Relaxed structures: I4/mmm TiAl3(101) on R3m Sb2TeSe2(0001)

5 cells of TiAl3(101) on 6 of Sb2TeSe2(0001), with [1-3-1] along [10-10]; the film is strained by +2.2% and −3.6% in the plane and +0.7% along its normal. The learned potential PET-MAD placed the film on the substrate, for up to three pairs of terminations. DFT then relaxed up to 6 Å on each side of the interface, with the rest of the substrate held and the rest of the film rigid, and the same atoms of each slab alone.

The interface (60 Al, 36 Sb, 36 Se, 18 Te and 20 Ti atoms), relaxed in r2SCAN+rVV10:
170
Lattice="0 7.1247 0 -12.3404 0 0 0 0 56" pbc="T T F"
Se -12.335 2.375 6.803
Se -8.222 2.375 6.803
Se -4.108 2.375 6.803
Se -10.279 5.937 6.803
Se -6.165 5.937 6.803
Se -2.052 5.937 6.803
Sb -12.338 -0.001 8.298
Sb -8.225 -0.001 8.298
Sb -4.111 -0.001 8.298
Sb -10.281 3.562 8.298
Sb -6.168 3.562 8.298
Sb -2.054 3.562 8.298
Se -10.278 1.19 10.129
Se -6.165 1.19 10.129
Se -2.051 1.19 10.129
Se -12.335 4.752 10.129
Se -8.221 4.752 10.129
Se -4.108 4.752 10.129
Sb -8.227 2.375 11.978
Sb -4.114 2.375 11.978
Sb 0 2.375 11.978
Sb -10.284 5.937 11.978
Sb -6.17 5.937 11.978
Sb -2.057 5.937 11.978
Te -8.227 0 13.747
Te -4.114 0 13.747
Te 0 0 13.747
Te -10.284 3.562 13.747
Te -6.17 3.562 13.747
Te -2.057 3.562 13.747
Se -10.284 1.188 16.735
Se -6.17 1.188 16.735
Se -2.057 1.188 16.735
Se -8.227 4.75 16.735
Se -4.114 4.75 16.735
Se 0 4.75 16.735
Sb -8.227 2.375 18.242
Sb -4.114 2.375 18.242
Sb 0 2.375 18.242
Sb -10.284 5.937 18.242
Sb -6.17 5.937 18.242
Sb -2.057 5.937 18.242
Se -8.227 0 20.049
Se -4.114 0 20.049
Se 0 0 20.049
Se -10.284 3.562 20.049
Se -6.17 3.562 20.049
Se -2.057 3.562 20.049
Sb -10.284 1.188 21.896
Sb -6.17 1.188 21.896
Sb -2.057 1.188 21.896
Sb -8.227 4.75 21.896
Sb -4.114 4.75 21.896
Sb 0 4.75 21.896
Te -8.227 2.375 23.666
Te -4.114 2.375 23.666
Te 0 2.375 23.666
Te -10.284 5.937 23.666
Te -6.17 5.937 23.666
Te -2.057 5.937 23.666
Se -8.227 0 26.654
Se -4.114 0 26.654
Se 0 0 26.654
Se -10.284 3.562 26.654
Se -6.17 3.562 26.654
Se -2.057 3.562 26.654
Sb -10.284 1.188 28.161
Sb -6.17 1.188 28.161
Sb -2.057 1.188 28.161
Sb -8.227 4.75 28.161
Sb -4.114 4.75 28.161
Sb 0 4.75 28.161
Se -8.198 2.401 29.717
Se -4.066 2.383 29.94
Se -6.194 5.836 29.939
Se -0.007 2.34 30.008
Se -2.192 5.862 30.122
Se -10.329 6.029 30.163
Sb -2.43 3.711 31.568
Sb -11.843 0.373 31.733
Sb -7.746 0.376 31.752
Sb -7.337 4.562 32.153
Sb -4.935 0.948 32.349
Te -9.934 2.099 33.081
Sb -4.867 3.692 33.287
Te -0.831 2.049 34.948
Te -10.752 6.16 34.922
Te -5.754 0.512 35.119
Te -7.93 3.714 35.174
Te -2.807 5.302 35.182
Al -9.961 2.083 36.037
Al -4.892 3.621 36.193
Al -0.064 4.939 36.435
Al -2.445 0.703 36.456
Al -7.47 6.345 36.505
Ti -11.99 0.503 37.069
Ti -7.045 1.953 37.12
Ti -2.112 3.376 37.123
Ti -9.57 4.798 37.098
Ti -4.559 6.228 37.162
Al -9.224 0.369 37.999
Al -4.232 1.767 38.026
Al -11.561 3.093 38.026
Al -6.581 4.527 38.097
Al -1.711 6.009 38.152
Al -6.364 0.074 38.933
Al -1.403 1.498 38.935
Al -8.84 2.933 38.904
Al -3.874 4.355 38.946
Al -11.316 5.777 38.919
Al -11.017 1.246 39.821
Al -6.064 2.663 39.823
Al -1.102 4.082 39.809
Al -8.539 5.547 39.758
Al -3.611 6.981 39.804
Ti -8.228 1.008 40.658
Ti -3.278 2.427 40.675
Ti -10.686 3.851 40.666
Ti -5.743 5.277 40.686
Ti -0.806 6.702 40.708
Al -7.911 3.614 41.537
Al -2.961 5.032 41.548
Al -10.363 6.446 41.549
Al -5.434 0.752 41.562
Al -0.5 2.179 41.566
Al -2.66 0.516 42.433
Al -10.064 1.941 42.433
Al -5.128 3.366 42.433
Al -0.192 4.791 42.433
Al -7.596 6.216 42.433
Al -12.231 0.283 43.312
Al -7.295 1.708 43.312
Al -2.359 3.133 43.312
Al -9.763 4.558 43.312
Al -4.827 5.983 43.312
Ti -9.448 0.041 44.186
Ti -4.511 1.466 44.186
Ti -11.916 2.891 44.186
Ti -6.98 4.316 44.186
Ti -2.043 5.741 44.186
Al -1.727 1.217 45.054
Al -9.131 2.642 45.054
Al -4.195 4.066 45.054
Al -11.599 5.491 45.054
Al -6.663 6.916 45.054
Al -11.303 0.98 45.922
Al -6.367 2.405 45.922
Al -1.43 3.83 45.922
Al -8.835 5.255 45.922
Al -3.898 6.68 45.922
Al -8.534 0.738 46.779
Al -3.598 2.163 46.779
Al -11.002 3.588 46.779
Al -6.066 5.013 46.779
Al -1.13 6.438 46.779
Ti -5.751 0.505 47.688
Ti -0.815 1.93 47.688
Ti -8.219 3.355 47.688
Ti -3.283 4.78 47.688
Ti -10.687 6.205 47.688
Al -3.016 0.184 48.551
Al -10.421 1.609 48.551
Al -5.484 3.034 48.551
Al -0.548 4.459 48.551
Al -7.952 5.883 48.551
Al -7.855 1.257 49.293
Al -2.919 2.682 49.293
Al -10.323 4.107 49.293
Al -5.387 5.532 49.293
Al -0.451 6.957 49.293

The strained slab of I4/mmm TiAl3(101) alone (60 Al and 20 Ti atoms), relaxed in r2SCAN+rVV10:
80
Lattice="0 7.1247 0 -12.3404 0 0 0 0 25.92" pbc="T T F"
Al -2.331 0.787 6.444
Al -9.736 2.213 6.445
Al -4.8 3.637 6.445
Al -12.203 5.062 6.444
Al -7.267 6.486 6.445
Ti -11.97 0.536 7.223
Ti -7.034 1.961 7.223
Ti -2.098 3.386 7.223
Ti -9.502 4.811 7.223
Ti -4.565 6.236 7.224
Al -9.147 0.281 8.122
Al -4.211 1.706 8.123
Al -11.615 3.13 8.123
Al -6.679 4.556 8.123
Al -1.743 5.981 8.123
Al -6.382 0.058 9.014
Al -1.446 1.483 9.013
Al -8.85 2.908 9.013
Al -3.914 4.333 9.014
Al -11.318 5.758 9.014
Al -11.013 1.241 9.9
Al -6.077 2.666 9.9
Al -1.141 4.091 9.9
Al -8.545 5.516 9.9
Al -3.609 6.941 9.9
Ti -8.227 1.001 10.79
Ti -3.291 2.426 10.79
Ti -10.695 3.851 10.79
Ti -5.759 5.276 10.79
Ti -0.823 6.701 10.79
Al -5.441 0.753 11.669
Al -0.504 2.178 11.669
Al -7.909 3.603 11.669
Al -2.973 5.028 11.669
Al -10.377 6.453 11.669
Al -2.666 0.513 12.551
Al -10.07 1.938 12.551
Al -5.134 3.363 12.551
Al -0.198 4.788 12.551
Al -7.602 6.213 12.551
Al -12.237 0.28 13.429
Al -7.301 1.705 13.429
Al -2.365 3.13 13.429
Al -9.769 4.555 13.429
Al -4.833 5.98 13.429
Ti -9.453 0.038 14.304
Ti -4.517 1.463 14.304
Ti -11.921 2.888 14.304
Ti -6.985 4.313 14.304
Ti -2.049 5.738 14.304
Al -1.733 1.213 15.171
Al -9.137 2.638 15.171
Al -4.2 4.063 15.171
Al -11.605 5.488 15.171
Al -6.669 6.913 15.171
Al -11.308 0.977 16.039
Al -6.372 2.401 16.039
Al -1.436 3.826 16.039
Al -8.84 5.251 16.039
Al -3.904 6.676 16.039
Al -8.54 0.735 16.896
Al -3.603 2.16 16.896
Al -11.008 3.585 16.896
Al -6.072 5.01 16.896
Al -1.135 6.435 16.896
Ti -5.757 0.502 17.805
Ti -0.82 1.927 17.805
Ti -8.225 3.352 17.805
Ti -3.288 4.776 17.805
Ti -10.693 6.201 17.805
Al -3.022 0.18 18.668
Al -10.426 1.605 18.668
Al -5.49 3.03 18.668
Al -0.554 4.455 18.668
Al -7.958 5.88 18.668
Al -7.861 1.254 19.41
Al -2.925 2.679 19.41
Al -10.329 4.104 19.41
Al -5.393 5.529 19.41
Al -0.457 6.954 19.41

The interface (60 Al, 36 Sb, 36 Se, 18 Te and 20 Ti atoms), relaxed in r2SCAN+rVV10:
170
Lattice="0 7.1247 0 -12.3404 0 0 0 0 56" pbc="T T F"
Se -12.335 2.375 6.808
Se -8.222 2.375 6.808
Se -4.108 2.375 6.808
Se -10.279 5.937 6.808
Se -6.165 5.937 6.808
Se -2.052 5.937 6.808
Sb -12.338 -0.001 8.304
Sb -8.225 -0.001 8.304
Sb -4.111 -0.001 8.304
Sb -10.281 3.562 8.304
Sb -6.168 3.562 8.304
Sb -2.054 3.562 8.304
Se -10.278 1.19 10.134
Se -6.165 1.19 10.134
Se -2.051 1.19 10.134
Se -12.335 4.752 10.134
Se -8.221 4.752 10.134
Se -4.108 4.752 10.134
Sb -8.227 2.375 11.983
Sb -4.114 2.375 11.983
Sb 0 2.375 11.983
Sb -10.284 5.937 11.983
Sb -6.17 5.937 11.983
Sb -2.057 5.937 11.983
Te -8.227 0 13.753
Te -4.114 0 13.753
Te 0 0 13.753
Te -10.284 3.562 13.753
Te -6.17 3.562 13.753
Te -2.057 3.562 13.753
Se -10.284 1.188 16.741
Se -6.17 1.188 16.741
Se -2.057 1.188 16.741
Se -8.227 4.75 16.741
Se -4.114 4.75 16.741
Se 0 4.75 16.741
Sb -8.227 2.375 18.248
Sb -4.114 2.375 18.248
Sb 0 2.375 18.248
Sb -10.284 5.937 18.248
Sb -6.17 5.937 18.248
Sb -2.057 5.937 18.248
Se -8.227 0 20.054
Se -4.114 0 20.054
Se 0 0 20.054
Se -10.284 3.562 20.054
Se -6.17 3.562 20.054
Se -2.057 3.562 20.054
Sb -10.284 1.188 21.902
Sb -6.17 1.188 21.902
Sb -2.057 1.188 21.902
Sb -8.227 4.75 21.902
Sb -4.114 4.75 21.902
Sb 0 4.75 21.902
Te -8.227 2.375 23.672
Te -4.114 2.375 23.672
Te 0 2.375 23.672
Te -10.284 5.937 23.672
Te -6.17 5.937 23.672
Te -2.057 5.937 23.672
Se -8.227 0 26.66
Se -4.114 0 26.66
Se 0 0 26.66
Se -10.284 3.562 26.66
Se -6.17 3.562 26.66
Se -2.057 3.562 26.66
Sb -10.284 1.188 28.166
Sb -6.17 1.188 28.166
Sb -2.057 1.188 28.166
Sb -8.227 4.75 28.166
Sb -4.114 4.75 28.166
Sb 0 4.75 28.166
Se -8.248 2.34 29.907
Se -3.986 2.381 29.862
Se -10.308 5.894 29.866
Se -12.311 2.422 30.071
Se -6.203 5.7 30.16
Se -2.244 6.107 30.168
Sb -11.694 0.089 31.698
Sb -4.173 0.156 31.716
Sb -6.208 3.488 31.814
Sb -1.892 3.594 31.853
Sb -9.103 3.647 32.18
Sb -8.97 0.81 32.65
Te -2.014 1.201 33.544
Te -12.17 4.718 33.587
Te -4.256 4.908 33.561
Te -5.764 1.714 34.97
Te -8.309 4.685 35.131
Te -10.555 0.621 35.188
Al -2.717 1.617 36.133
Al -0.434 5.807 36.051
Al -7.638 0.287 36.25
Al -10.466 3.213 36.179
Al -5.002 4.663 36.181
Al -0.164 1.453 37.144
Al -7.553 2.824 37.082
Al -2.49 4.201 37.076
Al -4.949 7.088 37.082
Al -10.037 5.683 37.175
Ti -4.716 2.565 37.799
Ti -9.631 1.152 37.899
Ti -7.138 5.384 37.865
Ti -2.244 6.808 37.915
Ti -12.15 4.005 38.003
Al -6.812 0.88 38.828
Al -9.332 3.739 38.839
Al -4.347 5.154 38.842
Al -11.825 6.629 38.839
Al -1.944 2.323 38.861
Al -4.071 0.683 39.672
Al -11.456 2.099 39.712
Al -6.511 3.52 39.662
Al -1.619 4.952 39.714
Al -8.962 6.383 39.687
Al -1.299 0.431 40.583
Al -8.692 1.858 40.559
Al -3.774 3.276 40.59
Al -11.163 4.72 40.569
Al -6.222 6.124 40.566
Ti -5.909 1.61 41.444
Ti -8.373 4.464 41.446
Ti -10.839 0.19 41.452
Ti -0.977 3.039 41.451
Ti -3.451 5.889 41.453
Al -3.125 1.36 42.332
Al -10.53 2.785 42.332
Al -5.593 4.21 42.332
Al -0.657 5.635 42.332
Al -8.062 7.06 42.332
Al -0.354 1.133 43.211
Al -7.758 2.558 43.211
Al -2.822 3.983 43.211
Al -10.226 5.408 43.211
Al -5.29 6.833 43.211
Al -9.925 0.9 44.09
Al -4.989 2.325 44.09
Al -0.053 3.75 44.09
Al -7.457 5.175 44.09
Al -2.521 6.6 44.09
Ti -7.139 0.65 44.949
Ti -2.203 2.075 44.949
Ti -9.607 3.5 44.949
Ti -4.671 4.925 44.949
Ti -12.075 6.35 44.949
Al -4.351 0.403 45.835
Al -11.755 1.828 45.835
Al -6.819 3.253 45.835
Al -1.883 4.678 45.835
Al -9.287 6.103 45.835
Al -1.576 0.173 46.694
Al -8.98 1.598 46.694
Al -4.044 3.023 46.694
Al -11.448 4.448 46.694
Al -6.512 5.873 46.694
Al -6.201 1.377 47.61
Al -1.265 2.802 47.61
Al -8.669 4.227 47.61
Al -3.733 5.652 47.61
Al -11.138 7.077 47.61
Ti -3.415 1.112 48.464
Ti -10.819 2.537 48.464
Ti -5.883 3.962 48.464
Ti -0.947 5.387 48.464
Ti -8.351 6.812 48.464
Al -0.719 0.848 49.266
Al -8.123 2.273 49.266
Al -3.187 3.698 49.266
Al -10.591 5.123 49.266
Al -5.655 6.548 49.266

The strained slab of I4/mmm TiAl3(101) alone (60 Al and 20 Ti atoms), relaxed in r2SCAN+rVV10:
80
Lattice="0 7.1247 0 -12.3404 0 0 0 0 25.92" pbc="T T F"
Al -7.487 0.407 6.466
Al -2.55 1.832 6.466
Al -9.955 3.257 6.466
Al -5.018 4.681 6.466
Al -0.082 6.106 6.466
Al -4.934 0.041 7.195
Al -12.338 1.466 7.195
Al -7.402 2.891 7.195
Al -2.466 4.316 7.195
Al -9.87 5.741 7.195
Ti -9.61 1.152 8.064
Ti -4.674 2.577 8.064
Ti -12.079 4.002 8.064
Ti -7.142 5.427 8.064
Ti -2.206 6.852 8.064
Al -6.821 0.915 8.995
Al -1.885 2.34 8.995
Al -9.289 3.765 8.995
Al -4.353 5.19 8.995
Al -11.757 6.615 8.995
Al -4.043 0.684 9.838
Al -11.447 2.109 9.838
Al -6.511 3.534 9.838
Al -1.575 4.959 9.838
Al -8.979 6.384 9.838
Al -1.285 0.434 10.722
Al -8.69 1.859 10.722
Al -3.753 3.284 10.722
Al -11.158 4.709 10.722
Al -6.221 6.134 10.722
Ti -10.838 0.192 11.599
Ti -5.902 1.617 11.599
Ti -0.966 3.042 11.599
Ti -8.37 4.467 11.599
Ti -3.433 5.892 11.599
Al -3.113 1.365 12.478
Al -10.518 2.79 12.478
Al -5.581 4.215 12.478
Al -0.645 5.64 12.478
Al -8.05 7.065 12.478
Al -0.342 1.138 13.357
Al -7.746 2.563 13.357
Al -2.81 3.988 13.357
Al -10.214 5.413 13.357
Al -5.278 6.838 13.357
Al -9.913 0.905 14.236
Al -4.977 2.33 14.236
Al -0.041 3.755 14.236
Al -7.445 5.18 14.236
Al -2.509 6.605 14.236
Ti -7.127 0.656 15.095
Ti -2.191 2.081 15.095
Ti -9.595 3.505 15.095
Ti -4.659 4.93 15.095
Ti -12.063 6.355 15.095
Al -4.339 0.408 15.981
Al -11.743 1.833 15.981
Al -6.807 3.258 15.981
Al -1.871 4.683 15.981
Al -9.275 6.108 15.981
Al -1.564 0.178 16.84
Al -8.968 1.603 16.84
Al -4.032 3.028 16.84
Al -11.436 4.453 16.84
Al -6.5 5.878 16.84
Al -6.189 1.382 17.756
Al -1.253 2.807 17.756
Al -8.657 4.232 17.756
Al -3.721 5.657 17.756
Al -11.126 7.082 17.756
Ti -3.403 1.117 18.61
Ti -10.807 2.542 18.61
Ti -5.871 3.967 18.61
Ti -0.935 5.392 18.61
Ti -8.339 6.817 18.61
Al -0.707 0.853 19.412
Al -8.111 2.278 19.412
Al -3.175 3.703 19.412
Al -10.579 5.128 19.412
Al -5.643 6.553 19.412
